Relaxed structures from a DFT study of the (30-31) twin boundary in WC-type WC

They can include metastable forms and reference structures, such as a clean host or a free molecule. Learned potentials proposed many of the starting structures, and made any amorphous part.

One form of the boundary (30 C and 30 W atoms), relaxed in r2SCAN:
60
Lattice="2.9127 0 0 -1.4563 8.8732 0 0 0 24.651" pbc="T T T"
W 1.456 4.01 0.317
C 0 5.607 0.727
W 1.456 1.302 1.145
C 0 2.9 1.538
W 0 7.439 1.925
C 0 0.185 2.343
W 0 4.713 2.75
C 1.456 6.296 3.155
W 0 2.065 3.586
C 1.456 3.678 3.931
W 1.456 8.095 4.26
C 1.456 0.863 4.668
W 1.456 5.444 5.245
C 0 7.057 5.613
W 0 0.937 6.301
C 0 8.181 6.596
W 0 3.592 7.013
C 1.456 2.04 7.441
W 0 6.297 7.794
C 1.456 4.694 8.201
W 1.456 0.123 8.629
C 1.456 7.401 9.02
W 1.456 2.867 9.436
C 0 1.258 9.837
W 1.456 5.575 10.227
C 0 3.981 10.636
W 1.456 8.294 11.047
C 0 6.701 11.441
W 0 2.143 11.848
C 1.456 0.538 12.249
W 0 4.863 12.643
C 1.456 3.266 13.053
W 0 7.571 13.471
C 1.456 5.973 13.863
W 1.456 1.434 14.251
C 1.456 8.688 14.669
W 1.456 4.16 15.075
C 0 2.577 15.481
W 1.456 6.808 15.911
C 0 5.196 16.257
W 0 0.779 16.585
C 0 8.01 16.994
W 0 3.429 17.571
C 1.456 1.817 17.939
W 1.456 7.936 18.627
C 1.456 0.692 18.921
W 1.456 5.281 19.338
C 0 6.833 19.767
W 1.456 2.576 20.119
C 0 4.179 20.527
W 0 8.75 20.954
C 0 1.472 21.345
W 0 6.007 21.762
C 1.456 7.615 22.162
W 0 3.298 22.552
C 1.456 4.892 22.962
W 0 0.579 23.372
C 1.456 2.173 23.766
W 1.456 6.73 24.174
C 0 8.336 24.575

One form of the boundary (60 C and 60 W atoms), relaxed in r2SCAN:
120
Lattice="5.8253 0 0 1.4563 8.8732 0 0 0 24.8588" pbc="T T T"
W 3.613 7.647 0.197
W 6.527 7.647 0.198
C 0.702 0.385 0.599
C 3.612 0.387 0.602
W 3.611 4.933 1.028
W 6.523 4.932 1.023
C 2.156 6.52 1.407
C 5.069 6.518 1.416
W 0.701 2.24 1.841
W 3.613 2.238 1.839
C 2.156 3.805 2.276
C 5.063 3.807 2.282
W 2.161 8.363 2.573
W 5.068 8.363 2.578
C 2.159 1.129 2.973
C 5.073 1.147 2.993
W 2.144 5.637 3.438
W 5.062 5.635 3.449
C 3.616 7.242 3.809
C 6.526 7.209 3.806
W 2.14 2.908 4.349
W 5.088 2.898 4.379
C 6.504 4.551 4.609
C 3.54 4.462 4.849
W 2.176 0.211 4.865
W 5.095 0.183 4.862
C 3.654 1.646 5.542
C 0.713 1.682 5.565
W 3.594 6.449 5.806
W 6.497 6.377 5.785
C 3.09 4.295 6.374
C 2.039 5.163 6.856
W 2.189 8.792 7.099
W 5.106 8.795 7.101
C 3.663 7.307 7.59
C 6.531 7.294 7.585
W 3.656 2.646 7.68
W 0.763 2.653 7.716
C 2.207 1.124 8.216
C 5.137 1.127 8.208
W 3.664 5.355 8.559
W 6.615 5.367 8.619
C 5.13 3.782 8.906
C 2.222 3.722 8.99
W 3.663 8.093 9.47
W 6.577 8.093 9.461
C 2.21 6.458 9.844
C 5.107 6.463 9.821
W 2.216 1.946 10.21
W 5.127 1.956 10.194
C 0.754 0.355 10.632
C 3.671 0.356 10.634
W 2.216 4.643 11.03
W 5.123 4.652 11.017
C 0.756 3.066 11.423
C 3.673 3.062 11.422
W 2.21 7.362 11.848
W 5.122 7.364 11.846
C 3.667 5.766 12.246
C 6.577 5.765 12.247
W 0.754 1.227 12.628
W 3.669 1.226 12.626
C 3.67 8.486 13.031
C 6.579 8.488 13.028
W 0.758 3.942 13.452
W 3.671 3.941 13.457
C 2.212 2.356 13.845
C 5.126 2.354 13.837
W 3.668 6.635 14.268
W 6.58 6.633 14.27
C 2.219 5.066 14.711
C 5.125 5.068 14.705
W 2.213 0.51 15.007
W 5.121 0.51 15.002
C 2.209 7.726 15.422
C 5.123 7.744 15.402
W 2.22 3.238 15.879
W 5.138 3.236 15.868
C 3.666 1.631 16.238
C 0.755 1.664 16.235
W 2.194 5.975 16.808
W 5.142 5.965 16.778
C 0.777 4.322 17.038
C 3.742 4.411 17.278
W 2.187 8.69 17.291
W 5.106 8.662 17.295
C 3.628 7.227 17.972
C 6.568 7.191 17.994
W 3.687 2.424 18.235
W 0.785 2.496 18.214
C 4.191 4.578 18.804
C 5.243 3.711 19.286
W 2.175 0.078 19.53
W 5.093 0.082 19.528
C 0.75 1.579 20.014
C 3.618 1.566 20.02
W 3.626 6.227 20.109
W 6.519 6.22 20.145
C 2.145 7.747 20.637
C 5.075 7.749 20.645
W 0.667 3.506 21.048
W 3.618 3.518 20.988
C 2.152 5.092 21.335
C 5.059 5.151 21.419
W 0.704 0.78 21.891
W 3.619 0.781 21.899
C 2.174 2.41 22.251
C 5.071 2.415 22.274
W 2.154 6.917 22.624
W 5.066 6.927 22.639
C 3.61 8.517 23.063
C 6.527 8.518 23.062
W 2.159 4.221 23.447
W 5.066 4.23 23.459
C 3.609 5.811 23.851
C 6.525 5.808 23.852
W 2.16 1.509 24.275
W 5.071 1.512 24.277
C 0.705 3.108 24.676
C 3.615 3.107 24.675

One form of the boundary (30 C and 30 W atoms), relaxed in r2SCAN:
60
Lattice="2.9127 0 0 -1.4563 8.8732 0 0 0 24.4342" pbc="T T T"
W 0 5.735 0.208
C 1.456 7.334 0.588
W 0 3.001 1.002
C 1.456 4.609 1.411
W 0 0.284 1.798
C 1.456 1.883 2.211
W 1.456 6.46 2.62
C 0 8.032 3.036
W 1.456 3.711 3.392
C 0 5.354 3.779
W 1.456 0.988 4.197
C 0 2.517 4.78
W 0 7.174 5.11
C 1.456 8.803 5.53
W 0 4.454 5.656
C 1.456 6.04 6.245
W 1.456 2.003 6.737
C 0 0.369 6.978
W 1.456 4.576 7.836
C 0 2.988 8.014
W 1.456 7.309 8.269
C 0 5.788 8.842
W 0 1.134 9.117
C 0 8.404 9.504
W 0 3.847 10.068
C 1.456 2.227 10.386
W 0 6.606 10.789
C 1.456 5 11.233
W 1.456 0.429 11.58
C 1.456 7.711 11.993
W 1.456 3.138 12.425
C 0 1.539 12.805
W 1.456 5.872 13.219
C 0 4.264 13.628
W 1.456 8.59 14.015
C 0 6.99 14.429
W 0 2.413 14.837
C 1.456 0.841 15.253
W 0 5.162 15.61
C 1.456 3.519 15.997
W 0 7.886 16.414
C 1.456 6.356 16.997
W 1.456 1.699 17.327
C 0 0.07 17.747
W 1.456 4.419 17.873
C 0 2.833 18.462
W 0 6.87 18.954
C 1.456 8.504 19.195
W 0 4.297 20.053
C 1.456 5.885 20.231
W 0 1.564 20.486
C 1.456 3.086 21.059
W 1.456 7.74 21.334
C 1.456 0.469 21.721
W 1.456 5.026 22.285
C 0 6.646 22.604
W 1.456 2.267 23.006
C 0 3.874 23.45
W 0 8.445 23.797
C 0 1.162 24.21

One form of the boundary (30 C and 30 W atoms), relaxed in r2SCAN:
60
Lattice="2.9127 0 0 -1.4563 8.8732 0 0 0 24.6872" pbc="T T T"
W 1.456 3.184 0.218
C 0 4.801 0.624
W 1.456 0.473 1.058
C 0 2.048 1.436
W 0 6.66 1.869
C 1.456 8.227 2.334
W 0 3.896 2.581
C 1.456 5.555 2.994
W 0 1.185 3.483
C 1.456 2.765 3.804
W 1.456 7.296 4.412
W 1.456 4.604 4.848
C 1.456 0.012 4.873
C 0 6.062 5.533
W 1.456 1.979 5.838
C 0 8.866 6.369
W 0 4.361 7.078
C 1.456 2.871 7.583
W 0 7.114 7.608
C 1.456 5.581 8.149
W 1.456 0.935 8.503
C 1.456 8.234 8.875
W 1.456 3.674 9.435
C 0 2.03 9.775
W 1.456 6.412 10.131
C 0 4.819 10.582
W 0 0.233 10.958
C 0 7.523 11.357
W 0 2.944 11.793
C 1.456 1.347 12.192
W 0 5.689 12.562
C 1.456 4.072 12.968
W 0 8.4 13.401
C 1.456 6.825 13.78
W 1.456 2.213 14.213
C 0 0.647 14.678
W 1.456 4.977 14.924
C 0 3.319 15.337
W 1.456 7.688 15.827
C 0 6.108 16.147
W 0 1.577 16.755
W 0 4.269 17.192
C 0 8.861 17.216
C 1.456 2.811 17.877
W 0 6.894 18.181
C 1.456 0.007 18.713
W 1.456 4.512 19.422
C 0 6.002 19.926
W 1.456 1.76 19.952
C 0 3.293 20.493
W 0 7.938 20.846
C 0 0.639 21.219
W 0 5.199 21.779
C 1.456 6.843 22.119
W 0 2.461 22.474
C 1.456 4.054 22.926
W 1.456 8.64 23.302
C 1.456 1.35 23.7
W 1.456 5.929 24.136
C 0 7.526 24.535

The cleaved cell (30 C and 30 W atoms, net moment 0.4 μB), relaxed in r2SCAN with forces of up to 0.11 eV/Å left:
60
Lattice="2.9127 0 0 -1.4563 8.8732 0 0 0 37.651" pbc="T T F"
W 0.002 0.725 6.998
C 0.002 8.17 7.362
W 0.002 3.509 7.721
C 1.459 1.968 8.071
W 0.002 6.338 8.451
C 1.459 4.726 8.783
W 1.459 0.158 9.318
C 1.459 7.396 9.689
W 1.459 2.882 10.079
C 0.002 1.286 10.505
W 1.459 5.595 10.874
C 0.002 4 11.278
W 1.459 8.303 11.712
C 0.002 6.709 12.097
W 0.002 2.162 12.504
C 1.459 0.555 12.908
W 0.002 4.878 13.295
C 1.459 3.281 13.704
W 0.002 7.586 14.129
C 1.459 5.985 14.516
W 1.459 1.449 14.909
C 1.459 8.702 15.327
W 1.459 4.175 15.731
C 0.002 2.589 16.137
W 1.459 6.821 16.57
C 0.002 5.208 16.91
W 0.002 0.794 17.246
C 0.002 8.024 17.651
W 0.002 3.446 18.23
C 1.459 1.832 18.595
W 1.459 7.948 19.283
C 1.459 0.705 19.577
W 1.459 5.291 19.995
C 0.002 6.844 20.423
W 1.459 2.588 20.777
C 0.002 4.19 21.188
W 0.002 8.762 21.611
C 0.002 1.482 22.001
W 0.002 6.018 22.418
C 1.459 7.626 22.817
W 0.002 3.308 23.211
C 1.459 4.904 23.618
W 0.002 0.588 24.03
C 1.459 2.181 24.424
W 1.459 6.745 24.831
C 0.002 8.347 25.23
W 1.459 4.018 25.622
C 0.002 5.624 26.02
W 1.459 1.31 26.451
C 0.002 2.893 26.855
W 0.002 7.463 27.242
C 0.002 0.184 27.65
W 0.002 4.719 28.01
C 1.459 6.326 28.425
W 0.002 2.039 28.908
C 1.459 3.671 29.281
W 1.459 8.197 29.665
C 1.459 0.83 29.84
W 1.459 5.493 30.344
C 0.002 6.861 30.653
